Relaxed structures from a DFT study of these cases:
- dichlorobis(cyclopentadienyl)hafnium adsorbed on a full inhibitor layer of (dimethylamino)trimethylsilane (bound by SiMe3(NMe2) → SiC5H14N* + ½ H2; 1.9 per nm²) on bare Ru(0001)
- the reaction HfCp2Cl2 → C10H9Cl2Hf* + H* (by C-H scission; HfCp2Cl2 = dichlorobis(cyclopentadienyl)hafnium) at a full inhibitor layer of (dimethylamino)trimethylsilane (bound by SiMe3(NMe2) → SiC5H14N* + ½ H2; 1.9 per nm²) on bare Ru(0001)
- the reaction HfCp2Cl2 → Hf(C5H5)2Cl* + Cl* (HfCp2Cl2 = dichlorobis(cyclopentadienyl)hafnium) at a full inhibitor layer of (dimethylamino)trimethylsilane (bound by SiMe3(NMe2) → SiC5H14N* + ½ H2; 1.9 per nm²) on bare Ru(0001)
- the reaction [C5H14NSi]* + HfCp2Cl2 → Cl* + [C5H14NSi]Hf(C5H5)2Cl* (HfCp2Cl2 = dichlorobis(cyclopentadienyl)hafnium) at a full inhibitor layer of (dimethylamino)trimethylsilane (bound by SiMe3(NMe2) → SiC5H14N* + ½ H2; 1.9 per nm²) on bare Ru(0001)
- dichlorobis(cyclopentadienyl)hafnium adsorbed on a full inhibitor layer of (dimethylamino)trimethylsilane (bound by SiMe3(NMe2) → SiC5H14N* + ½ H2; 1.9 per nm²), less one molecule per cell, on bare Ru(0001)
- the reaction HfCp2Cl2 → Hf(C5H5)2Cl* + Cl* (HfCp2Cl2 = dichlorobis(cyclopentadienyl)hafnium) at a full inhibitor layer of (dimethylamino)trimethylsilane (bound by SiMe3(NMe2) → SiC5H14N* + ½ H2; 1.9 per nm²), less one molecule per cell, on bare Ru(0001)

They can include metastable forms and reference structures, such as a clean host or a free molecule. Learned potentials proposed many of the starting structures, and made any amorphous part.

A slab (C25Cl2H52HfN3Ru100Si3), relaxed in r2SCAN+rVV10 with the first 50 atoms held:
186
Lattice="13.485 0 0 -6.7425 11.6784 0 0 0 30" pbc="T T F"
Ru 0 1.557 6
Ru 2.697 1.557 6
Ru 5.394 1.557 6
Ru 8.091 1.557 6
Ru 10.788 1.557 6
Ru -1.349 3.893 6
Ru 1.348 3.893 6
Ru 4.045 3.893 6
Ru 6.742 3.893 6
Ru 9.439 3.893 6
Ru -2.697 6.229 6
Ru 0 6.229 6
Ru 2.697 6.229 6
Ru 5.394 6.229 6
Ru 8.091 6.229 6
Ru -4.046 8.564 6
Ru -1.349 8.564 6
Ru 1.348 8.564 6
Ru 4.045 8.564 6
Ru 6.742 8.564 6
Ru -5.394 10.9 6
Ru -2.697 10.9 6
Ru 0 10.9 6
Ru 2.697 10.9 6
Ru 5.394 10.9 6
Ru 1.348 0.779 8.126
Ru 4.045 0.779 8.126
Ru 6.742 0.779 8.126
Ru 9.439 0.779 8.126
Ru 12.136 0.779 8.126
Ru 0 3.114 8.126
Ru 2.697 3.114 8.126
Ru 5.394 3.114 8.126
Ru 8.091 3.114 8.126
Ru 10.788 3.114 8.126
Ru -1.349 5.45 8.126
Ru 1.348 5.45 8.126
Ru 4.045 5.45 8.126
Ru 6.742 5.45 8.126
Ru 9.439 5.45 8.126
Ru -2.697 7.786 8.126
Ru 0 7.786 8.126
Ru 2.697 7.786 8.126
Ru 5.394 7.786 8.126
Ru 8.091 7.786 8.126
Ru -4.046 10.121 8.126
Ru -1.349 10.121 8.126
Ru 1.348 10.121 8.126
Ru 4.045 10.121 8.126
Ru 6.742 10.121 8.126
Ru 2.69 1.562 10.248
Ru 5.397 1.567 10.247
Ru 8.097 1.563 10.247
Ru 0.001 6.224 10.243
Ru 5.398 6.232 10.238
Ru -4.056 8.579 10.209
Ru -1.341 8.555 10.234
Ru 4.039 8.565 10.244
Ru -5.395 10.911 10.235
Ru -2.699 10.885 10.238
Ru 5.384 10.906 10.245
Ru 0.005 1.568 10.255
Ru 10.788 1.556 10.255
Ru -1.34 3.893 10.257
Ru 1.344 3.888 10.264
Ru 4.046 3.893 10.251
Ru 6.741 3.899 10.251
Ru 9.435 3.893 10.268
Ru -2.702 6.224 10.264
Ru 2.69 6.225 10.259
Ru 8.091 6.244 10.268
Ru 1.349 8.57 10.262
Ru 6.751 8.553 10.267
Ru 0.013 10.888 10.25
Ru 2.686 10.893 10.255
Ru 1.347 0.736 12.344
Ru 12.11 0.747 12.274
Ru 4.043 0.757 12.283
Ru 6.719 0.795 12.301
Ru 9.46 0.796 12.291
Ru 2.714 3.123 12.307
Ru 5.377 3.109 12.274
Ru 8.105 3.088 12.293
Ru 10.763 3.115 12.293
Ru 4.019 5.447 12.285
Ru 9.465 5.405 12.329
Ru -1.342 5.472 12.288
Ru 1.35 5.476 12.294
Ru -2.665 7.789 12.307
Ru 0.001 7.758 12.288
Ru 2.702 7.769 12.289
Ru 5.373 7.814 12.295
Ru -4.045 10.12 12.332
Ru 4.083 10.112 12.288
Ru 6.708 10.119 12.287
Ru -1.306 10.172 12.328
Ru -0.016 3.112 12.4
Ru 6.694 5.416 12.38
Ru 1.385 10.093 12.408
Ru 8.067 7.772 12.499
C -4.036 8.668 13.759
H -3.08 8.009 14.05
C -1.127 11.466 14.068
H 6.353 0.678 14.184
H 4.68 0.208 14.497
C 1.218 0.372 14.459
H 3.046 3.432 14.522
H 4.386 5.222 14.633
H 9.87 5.155 14.568
N 6.498 5.401 14.578
Si 7.798 6.706 14.591
N -0.132 3.065 14.701
H 11.229 3.142 14.654
N 1.42 10.124 14.735
H -6.379 11.409 14.725
H 8.68 0.513 14.836
H 11.906 1.508 14.833
H 7.726 3.691 14.829
H 4.999 6.888 14.765
H -4.232 9.08 14.757
H 3.308 11.064 14.798
H -4.624 11.519 14.801
H 5.98 3.393 14.948
H 0.933 4.889 14.909
H -0.829 5.052 14.888
H 3.016 8.76 14.904
H -0.981 7.959 14.972
H 1.414 8.009 14.951
C -1.451 2.556 15.127
C 5.189 5.852 15.058
C 6.782 4.105 15.194
C 0.001 4.43 15.249
C 2.3 11.223 15.198
C 9.311 5.79 15.283
C 1.992 8.873 15.281
Si -0.286 10.358 15.314
Si 1.149 1.96 15.377
C 2.767 2.89 15.442
H 3.58 2.185 15.644
H -3.454 6.52 15.663
H 6.461 8.478 15.818
C -1.048 8.715 15.759
H -2.11 8.874 15.971
H 9.018 5.124 16.098
C 7.271 7.789 16.066
H 11.908 2.636 16.214
H 2.755 3.635 16.245
H 5.128 5.773 16.154
H 6.844 4.205 16.288
H -0.023 4.419 16.35
H 2.355 11.257 16.293
H 8.115 8.388 16.418
H 2.025 8.901 16.38
H -0.584 8.329 16.671
H 6.916 0.633 16.833
H 6.943 7.162 16.904
C -0.223 11.299 16.945
C 0.703 1.658 17.186
H -2.435 4.681 17.239
H -0.193 1.048 17.312
Cl 9.207 2.416 17.251
H -1.241 11.373 17.339
H 1.533 1.114 17.649
H 0.382 10.783 17.697
H 0.571 2.583 17.755
H 6.417 3.097 18.124
H 9.081 6.193 18.231
C -2.62 4.858 18.286
C 9.805 5.639 18.81
C 6.783 3.117 19.138
H -1.081 3.614 19.295
C -1.906 4.305 19.364
Hf 9.274 3.297 19.484
H 7.138 0.962 19.556
H 6.844 5.29 19.61
C 7.158 1.985 19.898
C 7.026 4.27 19.912
C 9.899 5.6 20.224
Cl 10.518 1.513 20.495
C -2.506 4.76 20.568
H 9.252 6.118 20.913
C 7.602 2.437 21.16
C 7.538 3.846 21.171
H -2.195 4.495 21.567
H 7.978 1.815 21.956
H 7.805 4.484 21.999

A slab (C25Cl2H52HfN3Ru100Si3), relaxed in r2SCAN+rVV10 with the first 50 atoms held:
186
Lattice="13.485 0 0 -6.7425 11.6784 0 0 0 30" pbc="T T F"
Ru 0 1.557 6
Ru 2.697 1.557 6
Ru 5.394 1.557 6
Ru 8.091 1.557 6
Ru 10.788 1.557 6
Ru -1.349 3.893 6
Ru 1.348 3.893 6
Ru 4.045 3.893 6
Ru 6.742 3.893 6
Ru 9.439 3.893 6
Ru -2.697 6.229 6
Ru 0 6.229 6
Ru 2.697 6.229 6
Ru 5.394 6.229 6
Ru 8.091 6.229 6
Ru -4.046 8.564 6
Ru -1.349 8.564 6
Ru 1.348 8.564 6
Ru 4.045 8.564 6
Ru 6.742 8.564 6
Ru -5.394 10.9 6
Ru -2.697 10.9 6
Ru 0 10.9 6
Ru 2.697 10.9 6
Ru 5.394 10.9 6
Ru 1.348 0.779 8.126
Ru 4.045 0.779 8.126
Ru 6.742 0.779 8.126
Ru 9.439 0.779 8.126
Ru 12.136 0.779 8.126
Ru 0 3.114 8.126
Ru 2.697 3.114 8.126
Ru 5.394 3.114 8.126
Ru 8.091 3.114 8.126
Ru 10.788 3.114 8.126
Ru -1.349 5.45 8.126
Ru 1.348 5.45 8.126
Ru 4.045 5.45 8.126
Ru 6.742 5.45 8.126
Ru 9.439 5.45 8.126
Ru -2.697 7.786 8.126
Ru 0 7.786 8.126
Ru 2.697 7.786 8.126
Ru 5.394 7.786 8.126
Ru 8.091 7.786 8.126
Ru -4.046 10.121 8.126
Ru -1.349 10.121 8.126
Ru 1.348 10.121 8.126
Ru 4.045 10.121 8.126
Ru 6.742 10.121 8.126
Ru 4.052 3.902 10.248
Ru 9.444 3.892 10.249
Ru 0.004 6.221 10.247
Ru 8.079 6.226 10.249
Ru -1.343 8.559 10.243
Ru 4.037 8.567 10.247
Ru 6.737 8.56 10.249
Ru 0.01 10.891 10.247
Ru 0.004 1.568 10.254
Ru 2.693 1.562 10.257
Ru 5.397 1.565 10.253
Ru 8.091 1.561 10.252
Ru 10.785 1.553 10.253
Ru -1.336 3.89 10.256
Ru 1.345 3.889 10.261
Ru 6.739 3.903 10.256
Ru -2.695 6.223 10.253
Ru 2.697 6.229 10.258
Ru 5.4 6.224 10.261
Ru -4.059 8.556 10.251
Ru 1.346 8.573 10.26
Ru -5.396 10.914 10.254
Ru -2.685 10.894 10.251
Ru 2.688 10.89 10.258
Ru 5.387 10.902 10.256
Ru 1.339 0.749 12.344
Ru 4.063 0.791 12.284
Ru 6.739 0.821 12.276
Ru 9.462 0.792 12.294
Ru 12.108 0.754 12.281
Ru 2.732 3.132 12.316
Ru 5.403 3.096 12.288
Ru 8.101 3.085 12.29
Ru 10.766 3.122 12.29
Ru 9.482 5.435 12.274
Ru -1.367 5.462 12.287
Ru 1.372 5.478 12.29
Ru 4.022 5.466 12.291
Ru -2.685 7.767 12.28
Ru -0.002 7.752 12.303
Ru 2.703 7.758 12.293
Ru 5.367 7.802 12.307
Ru 8.12 7.796 12.332
Ru -4.043 10.12 12.278
Ru -1.374 10.143 12.322
Ru 4.066 10.128 12.291
Ru 6.712 10.12 12.283
Ru -0.011 3.117 12.393
Ru 6.764 5.439 12.399
Ru 1.335 10.134 12.396
H 3.084 3.597 14.369
C 8.525 7.969 14.425
C -1.767 10.499 14.392
C 1.278 0.401 14.467
H 4.893 7.711 14.541
H 7.963 3.521 14.646
H 0.039 7.359 14.576
H 9.256 0.277 14.681
N -0.09 3.088 14.684
H 11.277 3.129 14.687
N 6.941 5.38 14.699
H -3.966 7.587 14.707
H -2.676 9.985 14.745
N 1.27 10.236 14.681
H -1.874 11.564 14.661
H 7.514 0.619 14.833
H 11.985 1.502 14.83
H 9.023 4.943 14.791
H -0.831 5.055 14.841
H -5.012 9.017 14.766
H -6.326 11.467 14.772
H -4.558 11.556 14.806
H 5.615 3.756 14.89
H 0.937 4.937 14.873
H 4.834 5.345 14.937
H 2.193 8.332 14.858
H 3.303 9.714 14.886
C -1.386 2.546 15.134
C 8.064 4.516 15.111
C 1.57 11.61 15.133
C 0.013 4.461 15.213
C 2.328 9.354 15.226
Si 1.251 2.032 15.312
C 2.854 2.983 15.265
C 5.713 4.784 15.26
Si 7.209 7.063 15.345
Si -0.364 9.751 15.332
H 3.688 2.285 15.389
C -0.405 7.888 15.436
C 5.558 7.923 15.398
H 5.701 9.005 15.429
H -1.441 7.544 15.511
H 2.88 3.699 16.095
H -1.478 2.607 16.228
H 8.076 4.378 16.202
H 1.692 11.641 16.225
H -0.019 4.468 16.314
H 0.14 7.55 16.324
H 4.989 7.635 16.291
H 2.324 9.355 16.325
H 5.749 4.757 16.361
Cl 4.768 11.168 16.843
C 7.762 6.87 17.141
C -0.441 10.363 17.114
C 0.943 1.826 17.167
H 8.757 6.429 17.224
H -0.57 11.447 17.169
H 9.753 1.762 17.339
H 0.06 1.222 17.374
H 1.811 1.309 17.591
H 7.826 7.873 17.576
H -1.318 9.907 17.584
H 0.852 2.783 17.691
H 0.431 10.081 17.711
H 7.076 6.286 17.763
H 7.303 10.687 18.225
C 9.884 1.633 18.402
H 11.879 2.569 18.764
H 5.901 8.499 18.881
H 8.074 0.492 18.991
C 6.766 10.533 19.147
C 11.017 2.044 19.15
Hf 4.352 11.226 19.195
C 9.002 0.966 19.269
Cl 2.684 9.498 19.283
C 6.029 9.378 19.493
H 0.308 0.788 20.203
C 6.613 11.48 20.181
C 10.807 1.66 20.496
C 9.578 0.967 20.568
C 5.451 9.595 20.766
C 5.801 10.892 21.192
H 11.478 1.854 21.318
H 4.81 8.905 21.292
H 9.146 0.521 21.451
H 5.511 11.35 22.125

A slab (C25Cl2H52HfN3Ru100Si3), relaxed in r2SCAN+rVV10 with the first 50 atoms held:
186
Lattice="13.485 0 0 -6.7425 11.6784 0 0 0 30" pbc="T T F"
Ru 0 1.557 6
Ru 2.697 1.557 6
Ru 5.394 1.557 6
Ru 8.091 1.557 6
Ru 10.788 1.557 6
Ru -1.349 3.893 6
Ru 1.348 3.893 6
Ru 4.045 3.893 6
Ru 6.742 3.893 6
Ru 9.439 3.893 6
Ru -2.697 6.229 6
Ru 0 6.229 6
Ru 2.697 6.229 6
Ru 5.394 6.229 6
Ru 8.091 6.229 6
Ru -4.046 8.564 6
Ru -1.349 8.564 6
Ru 1.348 8.564 6
Ru 4.045 8.564 6
Ru 6.742 8.564 6
Ru -5.394 10.9 6
Ru -2.697 10.9 6
Ru 0 10.9 6
Ru 2.697 10.9 6
Ru 5.394 10.9 6
Ru 1.348 0.779 8.126
Ru 4.045 0.779 8.126
Ru 6.742 0.779 8.126
Ru 9.439 0.779 8.126
Ru 12.136 0.779 8.126
Ru 0 3.114 8.126
Ru 2.697 3.114 8.126
Ru 5.394 3.114 8.126
Ru 8.091 3.114 8.126
Ru 10.788 3.114 8.126
Ru -1.349 5.45 8.126
Ru 1.348 5.45 8.126
Ru 4.045 5.45 8.126
Ru 6.742 5.45 8.126
Ru 9.439 5.45 8.126
Ru -2.697 7.786 8.126
Ru 0 7.786 8.126
Ru 2.697 7.786 8.126
Ru 5.394 7.786 8.126
Ru 8.091 7.786 8.126
Ru -4.046 10.121 8.126
Ru -1.349 10.121 8.126
Ru 1.348 10.121 8.126
Ru 4.045 10.121 8.126
Ru 6.742 10.121 8.126
Ru 0.001 1.569 10.247
Ru 2.694 1.564 10.249
Ru 4.053 3.902 10.248
Ru 0.004 6.219 10.249
Ru 8.079 6.226 10.248
Ru -1.343 8.561 10.249
Ru 4.036 8.567 10.246
Ru 6.738 8.561 10.248
Ru 0.01 10.891 10.25
Ru 5.399 1.563 10.254
Ru 8.09 1.561 10.253
Ru 10.783 1.554 10.251
Ru -1.335 3.889 10.258
Ru 1.343 3.89 10.261
Ru 6.74 3.905 10.258
Ru 9.443 3.892 10.251
Ru -2.694 6.222 10.256
Ru 2.696 6.227 10.257
Ru 5.399 6.225 10.26
Ru -4.056 8.555 10.252
Ru 1.346 8.571 10.259
Ru -5.397 10.914 10.25
Ru -2.684 10.895 10.252
Ru 2.688 10.891 10.256
Ru 5.386 10.902 10.256
Ru 1.35 0.743 12.325
Ru 4.065 0.8 12.278
Ru 6.736 0.818 12.28
Ru 9.46 0.795 12.293
Ru 12.107 0.753 12.28
Ru 2.733 3.131 12.311
Ru 5.405 3.094 12.289
Ru 8.101 3.085 12.294
Ru 10.762 3.123 12.291
Ru 9.479 5.434 12.279
Ru -1.366 5.451 12.291
Ru 1.37 5.469 12.292
Ru 4.019 5.465 12.291
Ru 0.001 7.745 12.308
Ru -2.684 7.76 12.283
Ru 2.704 7.753 12.289
Ru 5.364 7.805 12.305
Ru 8.123 7.799 12.33
Ru -4.048 10.121 12.276
Ru -1.373 10.139 12.332
Ru 4.062 10.131 12.289
Ru 6.717 10.124 12.282
Ru -0.002 3.1 12.398
Ru 6.755 5.454 12.396
Ru 1.344 10.126 12.394
C 1.376 0.301 14.417
H 3.049 3.569 14.431
C 8.523 8 14.423
C -1.711 10.38 14.434
H 0.165 7.26 14.515
H 4.884 7.905 14.509
H 9.198 0.305 14.664
H 12.066 1.322 14.749
H 11.317 2.937 14.731
N -0.052 2.954 14.689
H 7.88 3.599 14.702
N 6.876 5.466 14.681
H -3.986 7.584 14.718
N 1.313 10.204 14.678
H -6.199 11.334 14.736
H -1.837 11.434 14.727
H -4.435 11.485 14.739
H 7.445 0.558 14.844
H 8.952 5.013 14.815
H -4.978 9.05 14.756
H -2.611 9.842 14.772
H 5.536 3.856 14.889
H -0.852 4.89 14.928
H 4.764 5.451 14.895
H 2.359 8.365 14.852
H 3.375 9.822 14.882
H 0.917 4.822 14.951
C -1.324 2.35 15.124
C 7.984 4.606 15.134
C 1.539 11.588 15.131
C 5.637 4.889 15.239
C 2.424 9.394 15.218
Si 1.3 1.906 15.321
C 2.872 2.91 15.304
C 0.009 4.308 15.277
Si 7.172 7.143 15.336
Si -0.289 9.635 15.331
H 3.736 2.242 15.373
C -0.27 7.772 15.393
C 5.542 8.046 15.386
H -1.294 7.399 15.494
H 5.714 9.122 15.48
H 9.635 2.023 16.167
H 12.097 2.319 16.22
H 2.887 3.581 16.171
H 7.976 4.513 16.226
H 1.682 11.615 16.218
H 5.661 4.883 16.34
H 0.31 7.429 16.257
H 4.957 7.718 16.253
H 2.424 9.397 16.319
H -0.013 4.265 16.377
C 0.964 1.586 17.144
C 9.33 2.493 17.087
C 7.674 6.939 17.145
C -0.35 10.179 17.143
H -0.558 11.247 17.243
H 0.149 0.88 17.311
H 8.692 6.559 17.255
H 7.388 1.492 17.533
H 11.005 3.887 17.515
H 1.872 1.138 17.563
H 7.642 7.931 17.607
H -1.174 9.645 17.626
H 0.753 2.485 17.729
H 7.006 6.292 17.72
H 0.561 9.949 17.703
Cl 4.261 11.593 17.663
C 8.153 2.199 17.817
C 10.046 3.478 17.79
C 8.128 3.044 18.957
C 9.305 3.818 18.952
Hf 10.02 1.428 19.256
H 2.303 10.107 19.388
H 7.348 3.076 19.702
H 9.604 4.533 19.703
H 7.176 0.263 19.931
Cl 12.047 2.43 20.051
C 2.392 10.911 20.101
C 8.159 0.211 20.373
H 4.475 10.663 20.85
C 3.54 11.2 20.879
C 8.702 1.11 21.333
C 10.003 0.665 21.656
H 8.2 1.962 21.766
H 10.687 1.151 22.332

A slab (C25Cl2H52HfN3Ru100Si3), relaxed in r2SCAN+rVV10 with the first 50 atoms held:
186
Lattice="13.485 0 0 -6.7425 11.6784 0 0 0 30" pbc="T T F"
Ru 0 1.557 6
Ru 2.697 1.557 6
Ru 5.394 1.557 6
Ru 8.091 1.557 6
Ru 10.788 1.557 6
Ru -1.349 3.893 6
Ru 1.348 3.893 6
Ru 4.045 3.893 6
Ru 6.742 3.893 6
Ru 9.439 3.893 6
Ru -2.697 6.229 6
Ru 0 6.229 6
Ru 2.697 6.229 6
Ru 5.394 6.229 6
Ru 8.091 6.229 6
Ru -4.046 8.564 6
Ru -1.349 8.564 6
Ru 1.348 8.564 6
Ru 4.045 8.564 6
Ru 6.742 8.564 6
Ru -5.394 10.9 6
Ru -2.697 10.9 6
Ru 0 10.9 6
Ru 2.697 10.9 6
Ru 5.394 10.9 6
Ru 1.348 0.779 8.126
Ru 4.045 0.779 8.126
Ru 6.742 0.779 8.126
Ru 9.439 0.779 8.126
Ru 12.136 0.779 8.126
Ru 0 3.114 8.126
Ru 2.697 3.114 8.126
Ru 5.394 3.114 8.126
Ru 8.091 3.114 8.126
Ru 10.788 3.114 8.126
Ru -1.349 5.45 8.126
Ru 1.348 5.45 8.126
Ru 4.045 5.45 8.126
Ru 6.742 5.45 8.126
Ru 9.439 5.45 8.126
Ru -2.697 7.786 8.126
Ru 0 7.786 8.126
Ru 2.697 7.786 8.126
Ru 5.394 7.786 8.126
Ru 8.091 7.786 8.126
Ru -4.046 10.121 8.126
Ru -1.349 10.121 8.126
Ru 1.348 10.121 8.126
Ru 4.045 10.121 8.126
Ru 6.742 10.121 8.126
Ru 2.695 1.565 10.238
Ru 5.4 1.57 10.246
Ru 4.047 3.892 10.249
Ru -2.688 6.218 10.249
Ru -1.339 8.56 10.24
Ru 4.044 8.568 10.248
Ru 6.735 8.559 10.239
Ru 5.383 10.896 10.246
Ru 0.007 1.568 10.25
Ru 8.095 1.559 10.252
Ru 10.783 1.561 10.253
Ru -1.338 3.888 10.256
Ru 1.347 3.885 10.261
Ru 6.742 3.903 10.255
Ru 9.44 3.89 10.253
Ru -0.002 6.227 10.251
Ru 2.696 6.226 10.258
Ru 5.401 6.232 10.258
Ru 8.079 6.23 10.252
Ru -4.059 8.572 10.253
Ru 1.342 8.569 10.26
Ru -5.38 10.907 10.252
Ru -2.696 10.883 10.254
Ru 0.007 10.887 10.252
Ru 2.688 10.895 10.254
Ru 12.131 0.748 12.296
Ru 1.308 0.755 12.335
Ru 4.036 0.772 12.296
Ru 6.723 0.798 12.3
Ru 9.449 0.807 12.295
Ru 2.723 3.12 12.293
Ru 5.363 3.127 12.286
Ru 8.111 3.092 12.295
Ru 10.761 3.111 12.296
Ru 4.024 5.442 12.293
Ru -1.318 5.465 12.291
Ru 1.355 5.472 12.295
Ru 9.468 5.458 12.303
Ru -2.692 7.8 12.299
Ru -0.005 7.759 12.296
Ru 2.715 7.766 12.292
Ru 5.372 7.807 12.291
Ru 8.135 7.757 12.34
Ru -4.042 10.119 12.303
Ru 4.05 10.089 12.285
Ru 6.758 10.113 12.3
Ru -1.346 10.17 12.343
Ru 0.009 3.146 12.411
Ru 6.702 5.443 12.404
Ru 1.384 10.093 12.409
C 0.048 0.229 14.029
C -1.135 11.503 14.048
C 9.175 6.915 14.06
H 12.402 0.478 14.161
H 6.371 0.698 14.162
H 9.54 5.817 14.18
H 4.69 0.272 14.485
H -3.466 7.489 14.498
H 6.848 10.883 14.46
N 6.681 5.464 14.737
N 1.381 10.1 14.749
N 0.036 3.09 14.756
H 6.49 3.365 14.821
H 3.297 10.98 14.825
H 8.708 0.469 14.869
H 3.09 2.004 14.902
H 11.462 2.552 14.882
H 8.166 3.94 14.866
H -1.693 4.292 14.887
H 4.676 4.836 14.912
H 4.891 6.593 14.932
H 2.923 8.674 14.928
H 6.104 8.663 14.896
H 1.903 4.083 14.958
H 0.485 5.139 14.96
H -1.093 8.011 14.954
H 1.294 7.986 14.952
C 7.15 4.147 15.218
C 2.294 11.166 15.227
Si 0.659 1.464 15.285
C -1.338 3.321 15.253
C 0.875 4.175 15.309
C 5.316 5.65 15.276
Si 7.77 6.812 15.28
C 1.9 8.826 15.294
Si -0.328 10.382 15.299
C 2.482 1.533 15.68
C 6.808 8.361 15.677
C -1.183 8.779 15.727
H 2.831 0.5 15.785
H -2.251 9.001 15.839
H 7.538 9.172 15.784
H -1.367 3.315 16.35
H 7.14 4.095 16.314
H 2.351 11.185 16.323
H 0.856 4.166 16.411
H 5.322 5.625 16.378
H 1.921 8.847 16.395
H 2.65 2.045 16.633
H 6.274 8.261 16.628
H -0.818 8.382 16.68
H 6.924 0.657 16.787
H 12.254 0.948 16.895
C -0.141 1.013 16.928
H 9.104 5.39 16.87
C 8.508 6.302 16.939
C -0.249 11.34 16.921
H 0.237 0.027 17.219
H 9.162 7.111 17.283
H -1.27 11.462 17.299
Cl 9.435 2.489 17.42
H 0.141 1.707 17.724
H 7.74 6.15 17.706
H 0.33 10.817 17.689
H -2.276 4.845 17.819
H 6.818 3.862 18.548
C -2.291 4.668 18.882
H 6.992 1.243 19.082
H -0.826 3.014 19.139
C 7.13 3.429 19.486
C -1.522 3.712 19.577
H 9.639 6.091 19.578
C 7.215 2.042 19.771
Hf 9.574 2.944 19.773
C 10.348 5.313 19.811
Cl 10.548 0.849 20.416
C 7.558 4.138 20.626
H 7.602 5.211 20.727
C -1.864 3.789 20.95
C 7.685 1.9 21.09
C 10.627 4.777 21.097
H 7.887 0.967 21.591
C 7.925 3.189 21.618
H -1.462 3.168 21.734
H 10.16 5.076 22.023
H 8.288 3.411 22.61

A slab (C15H42N3Ru100Si3), relaxed in r2SCAN+rVV10 with the first 50 atoms held:
163
Lattice="13.485 0 0 -6.7425 11.6784 0 0 0 25" pbc="T T F"
Ru 0 1.557 6
Ru 2.697 1.557 6
Ru 5.394 1.557 6
Ru 8.091 1.557 6
Ru 10.788 1.557 6
Ru -1.349 3.893 6
Ru 1.348 3.893 6
Ru 4.045 3.893 6
Ru 6.742 3.893 6
Ru 9.439 3.893 6
Ru -2.697 6.229 6
Ru 0 6.229 6
Ru 2.697 6.229 6
Ru 5.394 6.229 6
Ru 8.091 6.229 6
Ru -4.046 8.564 6
Ru -1.349 8.564 6
Ru 1.348 8.564 6
Ru 4.045 8.564 6
Ru 6.742 8.564 6
Ru -5.394 10.9 6
Ru -2.697 10.9 6
Ru 0 10.9 6
Ru 2.697 10.9 6
Ru 5.394 10.9 6
Ru 1.348 0.779 8.126
Ru 4.045 0.779 8.126
Ru 6.742 0.779 8.126
Ru 9.439 0.779 8.126
Ru 12.136 0.779 8.126
Ru 0 3.114 8.126
Ru 2.697 3.114 8.126
Ru 5.394 3.114 8.126
Ru 8.091 3.114 8.126
Ru 10.788 3.114 8.126
Ru -1.349 5.45 8.126
Ru 1.348 5.45 8.126
Ru 4.045 5.45 8.126
Ru 6.742 5.45 8.126
Ru 9.439 5.45 8.126
Ru -2.697 7.786 8.126
Ru 0 7.786 8.126
Ru 2.697 7.786 8.126
Ru 5.394 7.786 8.126
Ru 8.091 7.786 8.126
Ru -4.046 10.121 8.126
Ru -1.349 10.121 8.126
Ru 1.348 10.121 8.126
Ru 4.045 10.121 8.126
Ru 6.742 10.121 8.126
Ru 2.694 1.565 10.241
Ru 5.397 1.569 10.246
Ru 8.096 1.559 10.25
Ru 4.046 3.892 10.25
Ru 9.44 3.887 10.249
Ru -2.687 6.221 10.246
Ru -0.001 6.228 10.25
Ru -1.34 8.561 10.24
Ru 4.045 8.567 10.249
Ru 6.734 8.559 10.241
Ru 5.384 10.896 10.245
Ru 0.008 1.568 10.252
Ru 10.783 1.56 10.252
Ru -1.338 3.887 10.254
Ru 1.347 3.885 10.261
Ru 6.742 3.904 10.255
Ru 2.697 6.227 10.257
Ru 5.402 6.231 10.26
Ru 8.078 6.23 10.251
Ru -4.058 8.569 10.253
Ru 1.341 8.569 10.261
Ru -5.383 10.909 10.252
Ru -2.696 10.886 10.253
Ru 0.006 10.887 10.252
Ru 2.687 10.894 10.255
Ru 12.131 0.749 12.296
Ru 1.306 0.756 12.339
Ru 4.038 0.77 12.3
Ru 6.724 0.8 12.297
Ru 9.446 0.804 12.294
Ru 2.722 3.12 12.294
Ru 5.362 3.13 12.287
Ru 8.113 3.093 12.293
Ru 10.761 3.107 12.292
Ru 4.028 5.443 12.295
Ru -1.316 5.467 12.285
Ru 1.357 5.472 12.293
Ru 9.469 5.453 12.295
Ru -2.696 7.799 12.301
Ru -0.006 7.76 12.294
Ru 2.715 7.769 12.292
Ru 5.372 7.804 12.294
Ru 8.136 7.759 12.338
Ru -4.046 10.121 12.299
Ru 4.048 10.088 12.287
Ru 6.756 10.113 12.299
Ru -1.349 10.169 12.339
Ru 0.008 3.15 12.411
Ru 6.711 5.44 12.408
Ru 1.377 10.093 12.411
C 0.044 0.249 14.043
C 9.217 6.917 14.038
C -1.16 11.522 14.039
H 12.391 0.474 14.159
H 6.356 0.707 14.161
H 9.584 5.817 14.156
H 4.668 0.302 14.473
H -3.413 7.483 14.469
H 6.856 10.906 14.476
N 1.336 10.097 14.749
N 0.013 3.126 14.751
H 6.519 3.371 14.831
H -1.694 4.358 14.82
N 6.737 5.467 14.752
H 3.256 10.965 14.835
H 8.673 0.459 14.873
H 11.433 2.625 14.871
H 8.2 3.927 14.873
H 4.723 4.87 14.936
H 0.493 5.17 14.941
H -1.145 8.02 14.939
H 1.23 7.985 14.948
H 2.865 8.657 14.942
H 3.042 2.018 14.959
H 1.895 4.093 14.95
H 4.964 6.621 14.951
H 6.198 8.65 14.966
C -1.361 3.397 15.228
C 7.188 4.142 15.232
C 2.252 11.155 15.233
Si 0.61 1.497 15.303
C 0.867 4.204 15.299
C 5.377 5.673 15.297
Si 7.856 6.794 15.303
C 1.84 8.818 15.297
Si -0.376 10.389 15.293
C 2.425 1.548 15.729
C 6.912 8.343 15.734
C -1.242 8.79 15.709
H 2.765 0.512 15.83
H -2.31 9.014 15.808
H 7.643 9.153 15.841
H -1.402 3.443 16.324
H 7.173 4.089 16.329
H 2.302 11.168 16.33
H 0.845 4.203 16.399
H 5.385 5.651 16.398
H 1.847 8.838 16.398
H 2.587 2.054 16.686
H 6.393 8.226 16.69
H -0.891 8.393 16.666
H 6.836 0.658 16.819
H 12.154 0.941 16.803
H 9.318 5.396 16.8
C -0.256 1.088 16.924
C 8.65 6.251 16.922
C -0.31 11.327 16.925
H 0.161 0.15 17.303
H 9.251 7.085 17.297
H -1.333 11.422 17.301
H -0.1 1.849 17.694
H 7.918 6.005 17.697
H 0.269 10.805 17.692
